Relaxed structures from a DFT study of Te on S's site in free-standing monolayer GaS

They can include metastable forms and reference structures, such as a clean host or a free molecule. Learned potentials proposed many of the starting structures, and made any amorphous part.

A slab (Ga72S71Te, charge -2), relaxed in r2SCAN+rVV10:
144
Lattice="21.4627 0 0 -10.7314 18.5873 0 0 0 21" pbc="T T F"
S 3.623 2.035 7.836
S 7.236 2.037 7.79
S 1.786 5.218 7.837
S 5.408 5.187 7.841
S 3.594 8.344 7.791
S 10.763 2.061 7.881
S 14.322 2.062 7.906
S 8.974 5.161 7.863
S 12.541 5.162 7.891
S 16.111 5.158 7.915
S -3.567 8.253 7.909
S -0.001 8.261 7.917
S 7.168 8.288 7.864
S 10.744 8.268 7.882
S 14.319 8.261 7.9
S -5.36 11.361 7.902
S -1.787 11.361 7.898
S 1.787 11.374 7.891
S 5.378 11.387 7.882
S 8.953 11.377 7.891
S 12.526 11.367 7.9
S -7.156 14.468 7.908
S -3.574 14.456 7.898
S 0.005 14.459 7.895
S 3.584 14.469 7.901
S 7.158 14.469 7.906
S 10.735 14.47 7.915
S -1.776 17.544 7.891
S -5.366 17.553 7.917
S 1.803 17.554 7.901
S 5.378 17.561 7.931
S 0.008 2.069 7.96
S 17.901 2.076 8
S -1.777 5.129 7.99
S -8.966 17.58 7.99
S 8.961 17.561 8
Ga 7.161 0.031 8.945
Ga 5.392 3.094 8.906
Ga 8.941 3.08 8.932
Ga 3.588 6.219 8.907
Ga 7.169 6.203 8.919
Ga 10.741 6.192 8.95
Ga 1.819 9.283 8.945
Ga 5.35 9.3 8.932
Ga 8.945 9.303 8.95
Ga 10.737 0.001 8.96
Ga 14.318 0.003 8.988
Ga 17.901 0.008 9.031
Ga 3.576 0.063 8.993
Ga 12.533 3.093 8.967
Ga 16.104 3.094 9.005
Ga -3.556 6.182 9
Ga 0.055 6.162 8.994
Ga 14.326 6.19 8.976
Ga -5.351 9.291 8.973
Ga -1.774 9.291 8.978
Ga 12.526 9.297 8.964
Ga -7.149 12.405 8.973
Ga -3.568 12.396 8.972
Ga 0.004 12.393 8.968
Ga 3.581 12.394 8.96
Ga 7.157 12.405 8.967
Ga 10.735 12.409 8.976
Ga -8.944 15.513 9
Ga -5.361 15.503 8.978
Ga -1.784 15.491 8.968
Ga 1.792 15.491 8.972
Ga 5.374 15.495 8.988
Ga 8.944 15.496 9.006
Ga 0.01 0.138 9.072
Ga -1.664 3.036 9.072
Ga 2.659 3.6 9.394
Ga 5.301 3.11 11.318
Ga 3.556 6.135 11.319
Ga 3.582 0.04 11.434
Ga 7.154 0.04 11.391
Ga 10.724 0.002 11.397
Ga 14.298 -0.001 11.427
Ga 8.906 3.082 11.374
Ga 12.501 3.094 11.401
Ga 16.048 3.098 11.434
Ga -3.586 6.214 11.43
Ga 0.038 6.179 11.435
Ga 7.151 6.193 11.351
Ga 10.725 6.19 11.384
Ga 14.309 6.193 11.412
Ga -5.361 9.298 11.409
Ga -1.78 9.295 11.412
Ga 1.823 9.272 11.391
Ga 5.334 9.27 11.374
Ga 8.935 9.29 11.385
Ga 12.518 9.292 11.4
Ga -7.147 12.393 11.409
Ga -3.569 12.396 11.409
Ga 0.004 12.389 11.403
Ga 3.576 12.383 11.397
Ga 7.142 12.376 11.401
Ga 10.73 12.393 11.412
Ga 8.919 15.445 11.434
Ga -8.931 15.471 11.43
Ga -5.36 15.496 11.412
Ga -1.788 15.493 11.403
Ga 1.784 15.486 11.409
Ga 5.36 15.48 11.427
Ga 1.695 3.044 11.53
Ga 19.646 3.091 11.532
Ga 7.138 18.578 11.466
Ga 10.712 18.565 11.531
S 5.376 5.169 12.406
S 8.94 5.16 12.44
S 7.151 8.259 12.44
S 3.648 2.059 12.548
S 7.165 2.072 12.482
S 10.713 2.069 12.46
S 14.258 2.062 12.506
S 17.779 2.06 12.538
S -1.814 5.222 12.514
S 1.82 5.227 12.549
S 12.509 5.165 12.473
S 16.08 5.173 12.508
S -3.584 8.287 12.499
S 0.01 8.285 12.472
S 3.588 8.267 12.483
S 10.727 8.258 12.462
S 14.305 8.266 12.478
S 5.361 11.34 12.461
S 8.94 11.348 12.473
S -5.361 11.361 12.483
S -1.785 11.366 12.486
S 1.79 11.356 12.464
S 12.523 11.352 12.478
S -7.135 14.437 12.499
S 3.564 14.444 12.484
S 7.126 14.414 12.507
S 10.732 14.436 12.508
S -3.568 14.455 12.485
S -0.002 14.455 12.481
S -8.903 17.502 12.513
S 1.772 17.549 12.484
S 5.331 17.534 12.517
S 8.886 17.464 12.537
S -5.34 17.55 12.472
S -1.79 17.557 12.464
Te -0.126 1.992 13.21

A slab (Ga72S71Te, charge -2), relaxed in r2SCAN+rVV10:
144
Lattice="21.4627 0 0 -10.7314 18.5873 0 0 0 21" pbc="T T F"
S 3.619 2.023 7.822
S 7.221 2.042 7.801
S 1.774 5.221 7.823
S 5.41 5.189 7.835
S 3.591 8.332 7.801
S 10.756 2.06 7.881
S 14.317 2.061 7.902
S 8.971 5.159 7.866
S 12.537 5.162 7.889
S 16.107 5.158 7.91
S -3.57 8.254 7.905
S -0.004 8.263 7.914
S 7.165 8.287 7.866
S 10.74 8.266 7.882
S 14.316 8.26 7.897
S -5.363 11.36 7.899
S -1.79 11.361 7.895
S 1.785 11.371 7.89
S 5.374 11.383 7.881
S 8.95 11.374 7.889
S 12.523 11.365 7.898
S -7.157 14.466 7.905
S -3.576 14.454 7.895
S 0.002 14.458 7.893
S 3.581 14.467 7.899
S 7.155 14.467 7.902
S 10.732 14.467 7.91
S -5.366 17.549 7.914
S -1.78 17.545 7.89
S 1.799 17.553 7.898
S 5.375 17.56 7.924
S 0.008 2.07 7.953
S 17.898 2.076 7.993
S -1.782 5.131 7.985
S -8.968 17.576 7.985
S 8.958 17.56 7.993
Ga 7.156 0.034 8.945
Ga 5.362 3.107 8.915
Ga 8.933 3.078 8.933
Ga 3.584 6.191 8.914
Ga 7.166 6.202 8.921
Ga 10.738 6.191 8.95
Ga 1.819 9.279 8.945
Ga 5.345 9.296 8.933
Ga 10.733 0.001 8.958
Ga 14.315 0.002 8.983
Ga 17.897 0.007 9.023
Ga 3.575 0.059 8.986
Ga 12.529 3.092 8.964
Ga 16.1 3.094 8.999
Ga -3.562 6.182 8.996
Ga 0.05 6.165 8.987
Ga 14.322 6.189 8.972
Ga -5.353 9.29 8.97
Ga -1.777 9.291 8.976
Ga 8.942 9.302 8.95
Ga 12.523 9.295 8.962
Ga -7.151 12.404 8.97
Ga -3.57 12.395 8.97
Ga 0.002 12.392 8.966
Ga 3.578 12.392 8.958
Ga 7.153 12.402 8.964
Ga 10.732 12.407 8.973
Ga -8.948 15.509 8.996
Ga -5.362 15.501 8.976
Ga -1.787 15.491 8.966
Ga 1.789 15.49 8.969
Ga 5.371 15.494 8.983
Ga 8.941 15.494 9
Ga 0.008 0.136 9.064
Ga -1.666 3.037 9.063
Ga 2.642 3.591 9.373
Ga 5.319 3.102 11.329
Ga 3.558 6.151 11.328
Ga 3.581 0.038 11.428
Ga 7.152 0.035 11.39
Ga 10.722 0.002 11.395
Ga 8.909 3.082 11.375
Ga 12.5 3.093 11.398
Ga 16.046 3.098 11.427
Ga 0.036 6.18 11.428
Ga 7.147 6.191 11.354
Ga 10.723 6.189 11.385
Ga 14.307 6.192 11.409
Ga 17.873 6.213 11.425
Ga -5.363 9.297 11.406
Ga -1.783 9.294 11.41
Ga 1.819 9.274 11.391
Ga 5.335 9.273 11.375
Ga 8.933 9.289 11.385
Ga 12.516 9.291 11.398
Ga -7.15 12.391 11.406
Ga -3.571 12.395 11.407
Ga 0.001 12.389 11.401
Ga 3.574 12.383 11.396
Ga 7.141 12.376 11.398
Ga 10.727 12.392 11.409
Ga 8.918 15.445 11.428
Ga -5.363 15.493 11.41
Ga -1.79 15.491 11.401
Ga 1.782 15.486 11.406
Ga 5.358 15.48 11.422
Ga 12.528 15.469 11.425
Ga 3.565 18.585 11.421
Ga 1.701 3.047 11.525
Ga 19.644 3.093 11.521
Ga 7.136 18.577 11.458
Ga 10.712 18.564 11.521
S 5.373 5.167 12.41
S 8.938 5.16 12.442
S 7.149 8.259 12.442
S 3.647 2.058 12.542
S 7.171 2.066 12.489
S 10.714 2.067 12.461
S 14.258 2.061 12.502
S 17.78 2.06 12.529
S -1.816 5.222 12.507
S 1.818 5.226 12.542
S 12.508 5.164 12.471
S 16.077 5.172 12.504
S -3.587 8.286 12.496
S 0.007 8.283 12.47
S 3.587 8.274 12.488
S 10.725 8.257 12.463
S 14.303 8.265 12.476
S 5.359 11.343 12.461
S 8.938 11.348 12.471
S -5.364 11.36 12.48
S -1.787 11.366 12.484
S 1.787 11.357 12.464
S 12.521 11.351 12.476
S -7.138 14.435 12.496
S 3.563 14.445 12.481
S 7.125 14.416 12.502
S 10.729 14.435 12.504
S -3.571 14.454 12.484
S -0.004 14.454 12.478
S -8.906 17.5 12.506
S -5.343 17.548 12.471
S 1.771 17.548 12.481
S 5.33 17.534 12.511
S 8.885 17.466 12.529
S -1.791 17.554 12.464
Te -0.127 1.992 13.199

A slab (Ga72S71Te, charge -2), relaxed in r2SCAN+rVV10:
144
Lattice="21.4627 0 0 -10.7314 18.5873 0 0 0 21" pbc="T T F"
S 3.688 1.934 7.587
S 1.73 5.326 7.583
S 7.209 2.042 7.747
S 5.353 5.156 7.746
S 3.584 8.32 7.747
S 10.772 2.06 7.797
S 14.36 2.068 7.847
S 8.954 5.158 7.769
S 12.538 5.162 7.816
S 16.117 5.161 7.849
S -3.571 8.254 7.843
S -0.024 8.296 7.825
S 7.155 8.274 7.769
S 10.738 8.266 7.799
S 14.316 8.26 7.83
S -5.362 11.362 7.837
S -1.79 11.371 7.827
S 1.792 11.389 7.804
S 5.381 11.397 7.797
S 8.95 11.376 7.816
S 12.522 11.367 7.83
S -3.568 14.45 7.827
S -7.158 14.466 7.844
S 0.015 14.466 7.824
S 3.603 14.484 7.833
S 7.182 14.501 7.847
S 10.739 14.476 7.85
S -5.348 17.517 7.827
S -1.761 17.543 7.804
S 1.825 17.563 7.833
S 5.416 17.584 7.883
S 17.989 2.092 8.003
S 0.161 2.159 7.998
S -1.784 5.113 7.968
S -8.983 17.585 7.969
S 9.017 17.631 8.003
Ga 5.305 3.054 8.788
Ga 8.945 3.082 8.845
Ga 3.507 6.164 8.787
Ga 7.129 6.182 8.818
Ga 5.353 9.304 8.845
Ga 7.167 0.008 8.859
Ga 10.746 0.003 8.881
Ga 14.341 0.009 8.929
Ga 3.608 0.051 8.887
Ga 12.546 3.091 8.888
Ga 0.06 6.198 8.885
Ga 10.724 6.188 8.862
Ga 14.324 6.188 8.905
Ga -5.355 9.291 8.907
Ga -1.785 9.307 8.912
Ga 1.802 9.3 8.858
Ga 8.932 9.292 8.863
Ga 12.519 9.294 8.889
Ga -7.152 12.403 8.907
Ga -3.568 12.397 8.908
Ga 0.008 12.398 8.893
Ga 3.587 12.404 8.881
Ga 7.161 12.418 8.889
Ga 10.732 12.41 8.906
Ga -5.353 15.486 8.913
Ga -1.779 15.493 8.893
Ga 1.804 15.499 8.901
Ga 5.39 15.513 8.93
Ga 17.922 0.021 9.031
Ga 16.141 3.107 8.957
Ga 2.242 3.361 8.999
Ga -3.567 6.192 8.951
Ga -8.941 15.502 8.952
Ga 8.973 15.524 8.958
Ga 0.068 0.175 9.134
Ga -1.604 3.07 9.133
Ga 5.257 3.071 11.217
Ga 3.497 6.113 11.215
Ga 7.153 0.017 11.299
Ga 10.723 0.003 11.319
Ga 3.583 0.055 11.338
Ga 8.909 3.086 11.281
Ga 12.499 3.091 11.323
Ga 0.051 6.172 11.335
Ga 7.121 6.177 11.251
Ga 10.709 6.187 11.299
Ga 14.307 6.191 11.342
Ga -5.363 9.297 11.344
Ga -1.786 9.295 11.346
Ga 1.802 9.283 11.298
Ga 5.338 9.27 11.281
Ga 8.923 9.28 11.299
Ga 12.511 9.289 11.325
Ga -7.151 12.393 11.344
Ga -3.569 12.396 11.344
Ga 0.005 12.389 11.33
Ga 3.575 12.383 11.319
Ga 7.138 12.377 11.323
Ga 10.726 12.394 11.343
Ga -5.363 15.491 11.347
Ga -1.788 15.494 11.33
Ga 1.787 15.489 11.337
Ga 14.304 0 11.368
Ga 1.574 2.967 11.387
Ga 16.064 3.097 11.384
Ga 17.876 6.209 11.379
Ga -8.937 15.476 11.38
Ga 5.363 15.486 11.368
Ga 8.925 15.463 11.385
Ga 7.145 18.582 11.462
Ga -0.005 0.078 11.605
Ga -1.726 3.056 11.606
S 7.136 2.077 12.344
S 5.335 5.146 12.279
S 8.915 5.16 12.349
S 3.576 8.238 12.344
S 7.137 8.239 12.349
S 3.599 2.069 12.437
S 10.703 2.071 12.381
S 14.253 2.068 12.436
S -1.793 5.246 12.449
S 1.801 5.175 12.432
S 12.495 5.165 12.389
S -3.588 8.289 12.438
S 0.011 8.28 12.386
S 10.714 8.252 12.379
S 14.296 8.265 12.406
S 5.356 11.331 12.381
S 8.932 11.337 12.389
S 12.517 11.347 12.407
S -5.363 11.361 12.416
S -1.782 11.368 12.417
S 1.792 11.355 12.39
S -7.135 14.434 12.439
S 3.564 14.44 12.412
S 7.128 14.408 12.437
S -3.565 14.457 12.418
S -0.001 14.456 12.404
S -5.342 17.554 12.388
S -1.79 17.56 12.39
S 1.768 17.552 12.411
S 17.769 2.067 12.514
S 16.072 5.178 12.452
S 10.731 14.429 12.452
S -8.874 17.511 12.451
S 5.321 17.529 12.477
S 8.885 17.454 12.515
Te -0.207 1.949 13.417

A slab (Ga72S71Te, charge -2), relaxed in HSE06:
144
Lattice="21.5908 0 0 -10.7954 18.6982 0 0 0 21" pbc="T T F"
S 3.656 2.038 7.823
S 7.278 2.05 7.792
S 5.443 5.219 7.836
S 1.795 5.262 7.824
S 3.615 8.394 7.792
S -0.013 2.07 7.926
S 10.826 2.072 7.882
S 14.403 2.073 7.906
S 9.028 5.191 7.865
S 12.615 5.193 7.892
S 16.204 5.189 7.917
S -3.591 8.304 7.909
S -0.004 8.317 7.914
S 7.21 8.338 7.865
S 10.807 8.317 7.883
S 14.403 8.311 7.901
S -5.394 11.429 7.903
S -1.799 11.431 7.897
S 1.797 11.444 7.89
S 9.005 11.444 7.892
S 12.599 11.434 7.901
S 5.409 11.455 7.882
S -3.595 14.541 7.897
S 0.005 14.546 7.895
S -7.199 14.553 7.909
S 3.604 14.555 7.901
S 7.198 14.553 7.906
S 10.797 14.555 7.917
S -1.785 17.648 7.89
S -5.393 17.652 7.914
S 1.812 17.658 7.901
S 5.405 17.664 7.93
S 17.998 2.086 7.997
S -1.79 5.161 7.988
S -9.02 17.684 7.988
S 9.008 17.66 7.996
Ga 7.203 0.031 8.936
Ga 5.419 3.115 8.893
Ga 8.994 3.097 8.925
Ga 7.211 6.241 8.91
Ga 10.804 6.229 8.943
Ga 3.608 6.251 8.892
Ga 1.829 9.339 8.936
Ga 5.38 9.356 8.925
Ga 8.997 9.358 8.943
Ga 10.8 0 8.953
Ga 14.401 0.002 8.98
Ga 18.003 0.006 9.02
Ga 0.004 0.141 9.049
Ga 3.602 0.061 8.978
Ga -1.677 3.049 9.048
Ga 12.605 3.111 8.96
Ga 16.195 3.112 8.998
Ga -3.579 6.219 8.992
Ga 0.055 6.204 8.979
Ga 14.409 6.227 8.969
Ga -5.384 9.346 8.965
Ga -1.786 9.348 8.969
Ga 12.6 9.352 8.957
Ga -7.193 12.479 8.965
Ga -3.59 12.47 8.965
Ga 0.004 12.467 8.96
Ga 3.601 12.469 8.952
Ga 7.198 12.478 8.96
Ga 10.798 12.482 8.969
Ga -8.999 15.606 8.992
Ga -5.392 15.594 8.97
Ga -1.796 15.584 8.96
Ga 1.802 15.583 8.964
Ga 5.403 15.587 8.98
Ga 8.994 15.587 8.998
Ga 2.673 3.621 9.381
Ga 5.334 3.129 11.329
Ga 3.577 6.17 11.328
Ga 3.604 0.036 11.443
Ga 7.197 0.039 11.406
Ga 10.786 0.002 11.414
Ga 8.961 3.099 11.391
Ga 12.574 3.112 11.418
Ga -3.608 6.249 11.446
Ga 0.033 6.219 11.444
Ga 7.191 6.23 11.367
Ga 10.787 6.227 11.402
Ga 14.393 6.23 11.429
Ga 1.832 9.329 11.406
Ga 5.364 9.327 11.391
Ga 8.987 9.345 11.402
Ga 12.591 9.347 11.417
Ga -5.394 9.353 11.426
Ga -1.792 9.35 11.428
Ga -7.192 12.467 11.426
Ga -3.592 12.469 11.425
Ga 0.003 12.463 11.42
Ga 3.595 12.457 11.414
Ga 7.183 12.45 11.418
Ga 10.792 12.466 11.429
Ga -8.987 15.565 11.445
Ga -5.393 15.588 11.428
Ga -1.8 15.585 11.42
Ga 1.793 15.578 11.426
Ga 5.389 15.572 11.443
Ga 3.585 18.696 11.443
Ga 1.704 3.061 11.54
Ga 16.143 3.115 11.451
Ga 19.757 3.111 11.534
Ga 8.97 15.539 11.45
Ga 7.176 18.689 11.479
Ga 10.772 18.671 11.535
S 5.405 5.199 12.413
S 8.991 5.191 12.448
S 7.191 8.308 12.448
S 3.671 2.069 12.547
S 7.21 2.082 12.489
S 10.777 2.08 12.471
S 14.343 2.073 12.515
S 17.885 2.07 12.544
S 12.582 5.196 12.482
S 16.173 5.204 12.516
S -1.826 5.252 12.519
S 1.826 5.26 12.547
S -3.607 8.335 12.507
S 0.008 8.335 12.48
S 3.608 8.318 12.488
S 10.789 8.307 12.472
S 14.389 8.316 12.487
S -5.395 11.429 12.491
S -1.797 11.434 12.493
S 1.799 11.424 12.473
S 5.391 11.41 12.471
S 8.991 11.415 12.482
S 12.596 11.42 12.487
S -7.179 14.524 12.507
S -3.591 14.541 12.494
S -0.004 14.541 12.489
S 3.584 14.53 12.493
S 7.167 14.501 12.515
S 10.794 14.521 12.516
S -8.959 17.609 12.517
S 5.36 17.638 12.525
S 8.935 17.57 12.542
S -5.372 17.654 12.479
S -1.801 17.66 12.473
S 1.781 17.653 12.493
Te -0.138 1.999 13.208

A slab (Ga72S71Te, charge -2), relaxed in HSE06:
144
Lattice="21.5908 0 0 -10.7954 18.6982 0 0 0 21" pbc="T T F"
S 3.727 1.935 7.559
S 1.74 5.379 7.552
S 7.259 2.053 7.731
S 5.385 5.186 7.729
S 3.608 8.376 7.728
S 10.84 2.072 7.781
S 14.446 2.08 7.834
S 9.01 5.189 7.753
S 12.615 5.193 7.803
S 16.214 5.191 7.841
S -3.593 8.303 7.831
S 7.199 8.324 7.753
S 10.804 8.316 7.785
S 14.402 8.31 7.818
S -0.027 8.352 7.808
S -5.395 11.43 7.825
S -1.802 11.441 7.811
S 9.005 11.446 7.804
S 12.598 11.436 7.818
S 1.803 11.461 7.787
S 5.415 11.468 7.781
S -3.588 14.534 7.812
S -7.201 14.554 7.834
S 0.016 14.552 7.808
S 3.625 14.572 7.818
S 7.225 14.587 7.835
S 10.804 14.565 7.843
S -5.375 17.617 7.812
S -1.768 17.646 7.788
S 1.837 17.668 7.818
S 5.449 17.689 7.871
S 18.094 2.106 7.996
S 0.152 2.168 7.991
S -1.791 5.143 7.957
S -9.037 17.696 7.962
S 9.073 17.735 7.996
Ga 7.213 0.006 8.835
Ga 5.347 3.065 8.757
Ga 9.004 3.101 8.82
Ga 3.527 6.214 8.754
Ga 7.172 6.218 8.792
Ga 10.79 6.226 8.84
Ga 8.987 9.348 8.84
Ga 1.812 9.359 8.833
Ga 5.387 9.363 8.82
Ga 10.813 0.002 8.858
Ga 14.427 0.009 8.908
Ga 3.637 0.052 8.865
Ga 12.622 3.11 8.867
Ga 16.237 3.124 8.939
Ga -3.583 6.228 8.933
Ga 0.063 6.24 8.858
Ga 14.41 6.226 8.885
Ga -5.386 9.346 8.887
Ga -1.797 9.365 8.89
Ga 12.595 9.35 8.869
Ga -7.195 12.479 8.888
Ga -3.589 12.471 8.886
Ga 0.008 12.472 8.869
Ga 3.609 12.479 8.858
Ga 7.204 12.493 8.868
Ga 10.797 12.484 8.887
Ga -8.993 15.6 8.936
Ga -5.383 15.577 8.892
Ga -1.789 15.585 8.87
Ga 1.816 15.591 8.878
Ga 5.422 15.606 8.908
Ga 9.025 15.617 8.94
Ga 18.031 0.022 9.012
Ga 2.262 3.385 8.974
Ga 0.069 0.179 9.124
Ga -1.615 3.089 9.122
Ga 5.29 3.086 11.214
Ga 3.515 6.149 11.21
Ga 7.163 6.213 11.249
Ga 7.197 0.016 11.3
Ga 10.788 0.002 11.321
Ga 3.606 0.055 11.344
Ga 8.967 3.104 11.281
Ga 12.573 3.11 11.326
Ga 0.051 6.209 11.336
Ga 10.773 6.224 11.3
Ga 14.392 6.228 11.347
Ga 1.813 9.339 11.298
Ga 5.37 9.327 11.281
Ga 8.977 9.334 11.301
Ga 12.586 9.345 11.328
Ga -5.395 9.351 11.348
Ga -1.796 9.351 11.348
Ga 7.18 12.449 11.327
Ga -7.194 12.468 11.349
Ga -3.591 12.469 11.347
Ga 0.005 12.463 11.331
Ga 3.596 12.456 11.32
Ga 10.79 12.467 11.348
Ga -1.798 15.586 11.331
Ga 1.798 15.581 11.339
Ga 14.388 0 11.371
Ga 1.575 2.967 11.406
Ga 16.155 3.114 11.39
Ga -3.606 6.244 11.385
Ga -8.99 15.573 11.388
Ga -5.393 15.583 11.35
Ga 5.394 15.577 11.372
Ga 8.975 15.55 11.392
Ga 7.184 18.691 11.467
Ga -0.011 0.076 11.625
Ga -1.741 3.069 11.623
S 7.183 2.089 12.334
S 5.364 5.175 12.266
S 8.968 5.191 12.34
S 3.599 8.287 12.332
S 7.179 8.287 12.34
S 3.638 2.075 12.44
S 10.768 2.082 12.376
S 14.334 2.078 12.434
S 1.812 5.214 12.427
S 12.568 5.196 12.384
S 16.168 5.208 12.447
S -3.608 8.339 12.433
S 0.012 8.331 12.379
S 10.779 8.301 12.373
S 14.382 8.315 12.403
S -5.395 11.429 12.411
S -1.792 11.437 12.411
S 1.803 11.423 12.382
S 5.387 11.399 12.376
S 8.984 11.403 12.384
S 12.592 11.414 12.403
S -7.176 14.521 12.435
S -3.584 14.542 12.412
S 0 14.542 12.398
S 3.584 14.525 12.406
S 7.167 14.49 12.435
S 10.794 14.514 12.449
S -5.37 17.657 12.383
S -1.799 17.663 12.383
S 1.778 17.655 12.406
S 17.868 2.075 12.512
S -1.803 5.278 12.45
S -8.926 17.618 12.456
S 5.348 17.631 12.471
S 8.931 17.552 12.514
Te -0.245 1.938 13.448

A slab (Ga72S71Te, charge -1, net moment 1 μB), relaxed in HSE06:
144
Lattice="21.5908 0 0 -10.7954 18.6982 0 0 0 21" pbc="T T F"
S 3.596 2.083 8.021
S 7.202 2.079 7.975
S 10.801 2.077 7.961
S 14.401 2.078 7.974
S 18.008 2.084 8.02
S -1.79 5.189 8.019
S 1.803 5.189 8.021
S 5.403 5.197 7.974
S 9 5.197 7.959
S 12.603 5.198 7.958
S 16.2 5.197 7.973
S -3.589 8.314 7.975
S 0.007 8.304 7.987
S 3.602 8.314 7.975
S 7.202 8.312 7.959
S 10.801 8.314 7.963
S 14.401 8.312 7.958
S -5.388 11.432 7.96
S -1.793 11.429 7.969
S 1.806 11.429 7.97
S 5.401 11.432 7.961
S 9.003 11.432 7.958
S 12.6 11.432 7.958
S -7.189 14.549 7.975
S -3.593 14.547 7.969
S 0.006 14.547 7.972
S 3.606 14.547 7.969
S 7.201 14.549 7.974
S 10.802 14.547 7.973
S -8.996 17.67 8.019
S -5.4 17.668 7.987
S -1.794 17.664 7.97
S 1.806 17.664 7.969
S 5.413 17.668 7.987
S 9.009 17.67 8.02
S 0.009 2.083 8.098
Ga 10.802 0.004 9.033
Ga 9.011 3.124 9.031
Ga 12.593 3.125 9.031
Ga 7.206 6.238 9.031
Ga 10.801 6.229 9.026
Ga 14.397 6.238 9.03
Ga -5.399 9.358 9.03
Ga -1.788 9.357 9.045
Ga 1.801 9.358 9.045
Ga 5.412 9.358 9.031
Ga 8.996 9.356 9.026
Ga 12.607 9.356 9.026
Ga -7.19 12.46 9.03
Ga -3.593 12.469 9.032
Ga 0.006 12.463 9.038
Ga 3.605 12.469 9.033
Ga 7.203 12.46 9.031
Ga 10.801 12.466 9.03
Ga -5.385 15.588 9.045
Ga -1.798 15.588 9.038
Ga 1.811 15.588 9.038
Ga 5.397 15.587 9.045
Ga -3.59 18.695 9.045
Ga 3.603 18.695 9.045
Ga 3.606 0.002 9.075
Ga 17.997 0.003 9.075
Ga 1.826 3.132 9.127
Ga 5.412 3.127 9.053
Ga 16.192 3.128 9.052
Ga 19.779 3.132 9.125
Ga -3.602 6.239 9.052
Ga 0.006 6.238 9.075
Ga 3.615 6.239 9.053
Ga -8.993 15.576 9.052
Ga 9.006 15.575 9.052
Ga 10.802 18.679 9.125
Ga 10.802 0.003 11.498
Ga 5.445 3.13 11.508
Ga 9.022 3.126 11.488
Ga 12.582 3.127 11.487
Ga 16.158 3.13 11.507
Ga 7.212 6.242 11.495
Ga 10.801 6.23 11.483
Ga 14.39 6.242 11.494
Ga 0.006 6.251 11.537
Ga 3.634 6.267 11.508
Ga 17.97 6.266 11.507
Ga -5.407 9.366 11.487
Ga -1.789 9.366 11.502
Ga 1.802 9.367 11.503
Ga 5.419 9.366 11.488
Ga 8.997 9.355 11.483
Ga 12.606 9.355 11.483
Ga -7.187 12.449 11.487
Ga 7.2 12.449 11.487
Ga -3.592 12.469 11.497
Ga 0.006 12.464 11.495
Ga 3.604 12.469 11.498
Ga 10.801 12.458 11.494
Ga 8.991 15.545 11.507
Ga 12.612 15.545 11.507
Ga -5.378 15.582 11.502
Ga -1.798 15.587 11.495
Ga 1.81 15.588 11.495
Ga 5.39 15.581 11.503
Ga -7.178 18.694 11.537
Ga -3.582 18.692 11.503
Ga 3.594 18.692 11.503
Ga 7.19 18.694 11.537
Ga 1.897 3.173 11.585
Ga 19.705 3.173 11.584
Ga 10.801 18.595 11.584
S 10.802 8.314 12.545
S 3.687 2.078 12.604
S 7.237 2.08 12.568
S 10.802 2.078 12.565
S 14.366 2.08 12.568
S 17.916 2.078 12.604
S 5.425 5.209 12.574
S 9.008 5.201 12.559
S 12.596 5.201 12.559
S 16.178 5.21 12.573
S -1.832 5.27 12.605
S 1.844 5.27 12.604
S -3.608 8.344 12.567
S 0.006 8.335 12.582
S 3.621 8.344 12.568
S 7.208 8.317 12.559
S 14.395 8.317 12.558
S -5.389 11.432 12.564
S -1.795 11.439 12.569
S 1.807 11.44 12.569
S 5.402 11.432 12.565
S 9.003 11.424 12.559
S 12.601 11.424 12.558
S -7.173 14.518 12.567
S -3.585 14.54 12.569
S 0.006 14.547 12.559
S 3.597 14.541 12.569
S 7.185 14.518 12.568
S 10.802 14.522 12.573
S -8.946 17.593 12.605
S 8.958 17.593 12.604
S -5.373 17.652 12.582
S -1.784 17.66 12.569
S 1.796 17.66 12.569
S 5.385 17.652 12.582
Te 0.005 2.08 13.042
